Relaxed crystal structures

Ba3CaTb8Pd4O20 (I4), relaxed in r2SCAN:
{"group": "I4", "cell": {"a": 9.231, "c": 11.722}, "sites": [["Ca", "2a", 0, 0, 0.045], ["Ba", "2a", 0, 0, 0.4951], ["Ba", "4b", 0, 0.5, -0.0036], ["Pd", "8c", 0.2453, 0.2465, -0.0062], ["Tb", "8c", 0.2522, 0.9228, 0.2464], ["Tb", "8c", 0.2461, 0.924, 0.7467], ["O", "2a", 0, 0, 0.2466], ["O", "2a", 0, 0, 0.7384], ["O", "4b", 0, 0.5, 0.2399], ["O", "8c", 0.2338, 0.1016, 0.1193], ["O", "8c", 0.2513, 0.1077, 0.8647], ["O", "8c", 0.2513, 0.1107, 0.3655], ["O", "8c", 0.2504, 0.1122, 0.6238]]}

Ba3Tb8CdPd4O20 (I4), relaxed in r2SCAN:
{"group": "I4", "cell": {"a": 9.237, "c": 11.737}, "sites": [["Ba", "2a", 0, 0, 0], ["Ba", "4b", 0, 0.5, 0.0009], ["Tb", "8c", 0.0756, 0.2457, 0.2514], ["Tb", "8c", 0.0775, 0.2536, 0.7513], ["Cd", "2a", 0, 0, 0.5628], ["Pd", "8c", 0.2438, 0.2456, 0.4977], ["O", "2a", 0, 0, 0.2423], ["O", "2a", 0, 0, 0.7574], ["O", "4b", 0, 0.5, 0.2424], ["O", "8c", 0.1011, 0.7655, 0.6236], ["O", "8c", 0.109, 0.745, 0.3673], ["O", "8c", 0.1111, 0.746, 0.8697], ["O", "8c", 0.1131, 0.7493, 0.1279]]}

LiBa3Tb8Pd4O20 (P1), relaxed in r2SCAN:
{"group": "P1", "cell": {"a": 8.781, "b": 8.759, "c": 9.259, "alpha": 57.97, "beta": 58.36, "gamma": 63.59}, "sites": [["Li", "1a", 0.0525, 0.0755, 0.9935], ["Ba", "1a", 0.4842, 0.4732, 0.5303], ["Ba", "1a", -0.0146, -0.0249, 0.5303], ["Ba", "1a", 0.4871, 0.474, 0.0327], ["Pd", "1a", 0.7383, 0.2183, 0.2819], ["Pd", "1a", 0.2338, 0.7249, 0.7831], ["Pd", "1a", 0.2306, 0.7261, 0.2787], ["Pd", "1a", 0.7364, 0.2222, 0.7833], ["Tb", "1a", 0.1605, 0.3044, 0.0346], ["Tb", "1a", 0.4825, -0.0281, 0.8603], ["Tb", "1a", 0.3072, 0.1433, 0.5365], ["Tb", "1a", -0.0165, 0.4705, 0.7076], ["Tb", "1a", 0.6614, 0.8038, 0.5266], ["Tb", "1a", -0.0151, 0.4824, 0.3546], ["Tb", "1a", 0.8147, 0.6516, 0.0308], ["Tb", "1a", 0.4924, -0.0258, 0.2023], ["O", "1a", 0.2342, 0.2204, 0.7812], ["O", "1a", 0.7265, 0.7167, 0.29], ["O", "1a", 0.235, 0.2203, 0.2809], ["O", "1a", 0.7353, 0.7156, 0.7891], ["O", "1a", 0.8772, 0.3309, 1.0129], ["O", "1a", 0.2111, -0.0026, 0.1438], ["O", "1a", 0.3749, 0.8481, 0.7854], ["O", "1a", 0.0024, 0.2199, 0.6415], ["O", "1a", 0.5951, 0.0966, 0.2805], ["O", "1a", 0.9652, 0.7275, 0.4227], ["O", "1a", 0.1131, 0.5881, 0.0509], ["O", "1a", 0.7442, 0.9546, 0.9034], ["O", "1a", 0.3577, 0.8528, 0.5122], ["O", "1a", 0.7188, 0.4929, 0.6594], ["O", "1a", 0.8664, 0.353, 0.2895], ["O", "1a", 0.5011, 0.7168, 0.1503], ["O", "1a", 0.1027, 0.5948, 0.7742], ["O", "1a", 0.4669, 0.233, 0.9139], ["O", "1a", 0.609, 0.0959, 0.5532], ["O", "1a", 0.2508, 0.4536, 0.4081]]}

Ba3Tb8HgPd4O20 (I4/m), relaxed in r2SCAN:
{"group": "I4/m", "cell": {"a": 9.328, "c": 11.487}, "sites": [["Ba", "2a", 0, 0, 0], ["Ba", "4c", 0, 0.5, 0], ["Tb", "16i", 0.0788, 0.2531, 0.2624], ["Hg", "2b", 0, 0, 0.5], ["Pd", "8h", 0.24, 0.7597, 0], ["O", "4d", 0, 0.5, 0.25], ["O", "4e", 0, 0, 0.3126], ["O", "16i", 0.0999, 0.7648, 0.1339], ["O", "16i", 0.1211, 0.7305, 0.3702]]}

Ba3CaTb8Pd4O20 (I4/m), relaxed in r2SCAN:
{"group": "I4/m", "cell": {"a": 9.224, "c": 11.683}, "sites": [["Ba", "2a", 0, 0, 0], ["Ba", "4c", 0, 0.5, 0], ["Tb", "16i", 0.0764, 0.2479, 0.2514], ["Ca", "2b", 0, 0, 0.5], ["Pd", "8h", 0.2526, 0.7459, 0], ["O", "4d", 0, 0.5, 0.25], ["O", "4e", 0, 0, 0.248], ["O", "16i", 0.1112, 0.7503, 0.1298], ["O", "16i", 0.1036, 0.7592, 0.3746]]}

Ba3PbTb8Pd4O20 (I4), no spin, relaxed in r2SCAN:
{"group": "I4", "cell": {"a": 9.262, "c": 11.729}, "sites": [["Ba", "2a", 0, 0, 0], ["Ba", "4b", 0, 0.5, 0.0003], ["Pb", "2a", 0, 0, 0.4605], ["Tb", "8c", 0.0765, 0.7537, 0.7494], ["Tb", "8c", 0.0771, 0.7449, 0.251], ["Pd", "8c", 0.248, 0.7509, 0.503], ["O", "2a", 0, 0, 0.2605], ["O", "2a", 0, 0, 0.7596], ["O", "4b", 0, 0.5, 0.2537], ["O", "8c", 0.1078, 0.2463, 0.3742], ["O", "8c", 0.109, 0.2483, 0.1313], ["O", "8c", 0.1092, 0.2522, 0.8736], ["O", "8c", 0.111, 0.2556, 0.6335]]}

Ba3CaTb8Pd4O20 (Pnc2), relaxed in r2SCAN:
{"group": "Pnc2", "cell": {"a": 9.231, "b": 9.236, "c": 11.723}, "sites": [["Ca", "2a", 0, 0, 0.0505], ["Ba", "2a", 0, 0, 0.4972], ["Ba", "2b", 0.5, 0, -0.0025], ["Ba", "2b", 0.5, 0, 0.5007], ["Pd", "4c", 0.2467, 0.2465, 0.9978], ["Pd", "4c", 0.753, 0.2454, 0.9977], ["Tb", "4c", 0.2514, 0.9228, 0.2501], ["Tb", "4c", 0.0776, 0.2544, 0.2512], ["Tb", "4c", 0.7523, 0.4245, 0.2501], ["Tb", "4c", 0.5754, 0.749, 0.2489], ["O", "2a", 0, 0, 0.2529], ["O", "2a", 0, 0, 0.7338], ["O", "2b", 0.5, 0, 0.2407], ["O", "2b", 0.5, 0, 0.7515], ["O", "4c", 0.233, 0.1023, 0.1237], ["O", "4c", 0.9016, 0.2301, 0.1204], ["O", "4c", 0.2489, 0.1077, 0.8685], ["O", "4c", 0.8866, 0.2475, 0.8645], ["O", "4c", 0.7452, 0.6108, 0.8694], ["O", "4c", 0.3951, 0.7466, 0.8732], ["O", "4c", 0.745, 0.6126, 0.1277], ["O", "4c", 0.3838, 0.7469, 0.1305]]}

Ba3Tb8CdPd4O20 (P4/n), relaxed in r2SCAN:
{"group": "P4/n", "origin": 2, "cell": {"a": 9.245, "c": 11.722}, "sites": [["Cd", "2c", 0.25, 0.25, 0.311], ["Ba", "2c", 0.25, 0.25, 0.7559], ["Ba", "4f", 0.25, 0.75, 0.2414], ["Pd", "8g", 0.4941, 0.4959, 0.2494], ["Tb", "8g", 0.5019, 0.1734, 0.5029], ["Tb", "8g", 0.497, 0.1741, 0.0026], ["O", "2c", 0.25, 0.25, 0.508], ["O", "2c", 0.25, 0.25, 0.9943], ["O", "2a", 0.25, 0.75, 0], ["O", "2b", 0.25, 0.75, 0.5], ["O", "8g", 0.4849, 0.3463, 0.3728], ["O", "8g", 0.5059, 0.3656, 0.1156], ["O", "8g", 1.0011, 0.8547, 0.1265], ["O", "8g", 1.0029, 0.8688, 0.3843]]}

Ba3CaTb8Pd4O20 (Fdd2), relaxed in r2SCAN:
{"group": "Fdd2", "cell": {"a": 13.054, "b": 13.059, "c": 23.446}, "sites": [["Ca", "8a", 0, 0, 0.0255], ["Ba", "8a", 0, 0, 0.2489], ["Ba", "8a", 0, 0, 0.5003], ["Ba", "8a", 0, 0, 0.7485], ["Pd", "16b", 0.0003, 0.2459, 0.9989], ["Pd", "16b", 0.2467, 0.001, 0.9988], ["Tb", "16b", 0.1662, 0.0884, 0.126], ["Tb", "16b", 0.9128, 0.1642, 0.1251], ["Tb", "16b", 0.162, 0.5866, 0.1241], ["Tb", "16b", 0.9117, 0.6643, 0.125], ["O", "8a", 0, 0, 0.1268], ["O", "8a", 0, 0, 0.3702], ["O", "8a", 0, 0, 0.6251], ["O", "8a", 0, 0, 0.8672], ["O", "16b", 0.065, 0.1653, 0.0614], ["O", "16b", 0.8329, 0.0656, 0.0613], ["O", "16b", 0.0711, 0.1786, 0.9341], ["O", "16b", 0.8203, 0.0676, 0.933], ["O", "16b", 0.0669, 0.6778, 0.9348], ["O", "16b", 0.8232, 0.5704, 0.9358], ["O", "16b", 0.0666, 0.681, 0.0643], ["O", "16b", 0.8207, 0.566, 0.0643]]}

Ba3CaTb8Pd4O20 (I4), relaxed in HSE06:
{"group": "I4", "cell": {"a": 9.226, "c": 11.686}, "sites": [["Ca", "2a", 0, 0, 0.045], ["Ba", "2a", 0, 0, 0.4944], ["Ba", "4b", 0, 0.5, -0.0044], ["Pd", "8c", 0.2453, 0.2465, -0.0073], ["Tb", "8c", 0.2523, 0.9229, 0.2454], ["Tb", "8c", 0.2461, 0.9243, 0.7455], ["O", "2a", 0, 0, 0.2463], ["O", "2a", 0, 0, 0.7369], ["O", "4b", 0, 0.5, 0.2382], ["O", "8c", 0.2337, 0.1022, 0.1179], ["O", "8c", 0.2516, 0.1085, 0.8637], ["O", "8c", 0.2516, 0.1111, 0.3648], ["O", "8c", 0.2505, 0.1127, 0.6222]]}
